Relaxed structures: In0.5625Al0.4375P/GaAs on In0.5625Al0.4375P(110)

Each layer is strained to the substrate's lattice, and an alloy is one quasirandom cell.

Bulk GaAs, strained in its (110) plane (GaAs), relaxed in r2SCAN+rVV10:
{"group": "Imm2", "cell": {"a": 3.978, "b": 4.031, "c": 5.701}, "sites": [["As", "2b", 0, 0.5, 0.4991], ["Ga", "2a", 0, 0, 0.2509]]}

A superlattice of the two layers (14 Al, 32 As, 32 Ga, 18 In and 32 P atoms), relaxed in r2SCAN:
128
Lattice="8.0624 0 0 0 11.402 0 0 0 31.9914" pbc="T T T"
P 2.115 4.236 0.94
P 6.041 9.847 0.948
P 2.021 9.883 0.935
Al 4.045 5.601 1.049
In 8.038 5.613 0.997
In 4.047 11.375 1.004
In 8.045 11.374 1.002
P 5.939 4.156 1.062
P 7.962 1.486 3.029
In 2.079 8.466 3.026
P 4.145 1.336 3.142
In 2.072 2.812 3.057
Al 5.999 2.805 3.051
P 4.032 6.842 3.083
P 0.004 7.053 3.061
In 5.989 8.463 3.073
P 5.944 4.12 5.05
P 2.123 10.04 5.021
Al 4.065 5.577 5.101
In 8.026 5.579 5.09
Al 4.061 11.393 5.092
In 8.025 11.399 5.082
P 2.115 4.237 5.166
P 5.93 9.925 5.17
P 4.031 1.455 6.971
Al 2.062 2.821 7.048
Al 6.001 2.811 7.042
In 2.073 8.465 7.017
Al 6.001 8.465 7.045
P 0 1.594 7.061
P 4.149 6.956 7.062
P 7.959 7.154 7.054
P 2.123 4.216 8.958
Al 4.062 5.577 9.031
In 8.027 5.585 9.047
P 6.032 9.828 8.964
In 8.022 11.4 9.04
P 5.932 4.105 9.057
P 2.019 9.94 9.057
In 4.062 11.396 9.051
P 7.957 1.493 11.086
In 2.069 2.82 11.094
Al 6 2.81 11.078
P 4.034 6.829 11.068
P 0.005 7.028 11.122
In 2.077 8.458 11.091
In 5.994 8.455 11.096
P 4.149 1.347 11.198
P 5.945 4.116 13.071
Al 4.064 5.578 13.103
P 2.121 10.05 13.064
In 8.027 11.401 13.133
P 2.115 4.226 13.213
In 8.026 5.581 13.176
P 5.939 9.927 13.182
Al 4.064 11.395 13.151
Al 6.016 2.79 15.048
P 4.139 7.026 15.013
P 4.033 1.422 15.076
Al 2.048 2.796 15.089
In 2.055 8.505 15.067
Al 6.013 8.501 15.073
P 0 1.533 15.163
P 7.962 7.151 15.16
Ga 4.046 0.076 17.036
Ga 8.043 0.083 17.044
As 2.018 4.324 17.024
As 6.04 4.29 17.018
Ga 4.047 5.73 17.006
Ga 8.043 5.734 17.044
As 6.038 10.025 17.02
As 2.017 10.103 17.131
As 4.036 1.499 19.032
As 8.056 1.493 19.049
Ga 2.014 2.914 19.033
Ga 6.047 2.911 19.044
As 4.032 7.187 18.999
As 8.061 7.182 19.031
Ga 6.048 8.61 19.028
Ga 2.013 8.608 19.065
Ga -0.001 0.052 21.029
Ga 4.031 0.053 21.016
As 2.015 4.343 21.025
As 6.047 4.349 21.03
Ga 0 5.761 21.025
Ga 4.03 5.762 21.011
As 6.046 10.037 21.024
As 2.016 10.037 21.052
As 4.032 1.492 23.003
As 8.061 1.493 23.013
Ga 2.017 2.908 23.015
Ga 6.045 2.91 23.021
As 0 7.192 23.012
As 4.031 7.187 23.016
Ga 2.017 8.604 23.035
Ga 6.045 8.605 23.018
Ga 4.032 0.058 24.99
Ga 8.061 0.056 24.999
As 2.015 4.34 25.008
As 6.047 4.337 25.022
Ga 4.032 5.757 25.016
Ga 8.061 5.755 24.995
As 2.017 10.045 25.018
As 6.045 10.044 25.006
As 0 1.482 26.988
As 4.031 1.489 26.976
Ga 2.015 2.902 26.997
Ga 6.047 2.902 27.019
As 4.032 7.197 27.011
As 8.062 7.2 26.97
Ga 2.016 8.612 27.008
Ga 6.046 8.613 27.002
Ga 0 5.759 28.942
Ga 4.031 0.05 28.955
Ga 0.001 0.053 28.978
As 2.016 4.355 28.974
As 6.047 4.353 29.009
Ga 4.032 5.76 29.004
As 2.022 10.03 29.01
As 6.04 10.036 29.005
As 4.032 1.524 30.897
As 0 1.551 30.914
As 8.06 7.195 30.905
Ga 2.031 2.93 30.967
Ga 6.031 2.927 31.014
Ga 2.036 8.563 30.988
Ga 6.03 8.561 30.977
As 4.038 7.112 31.055
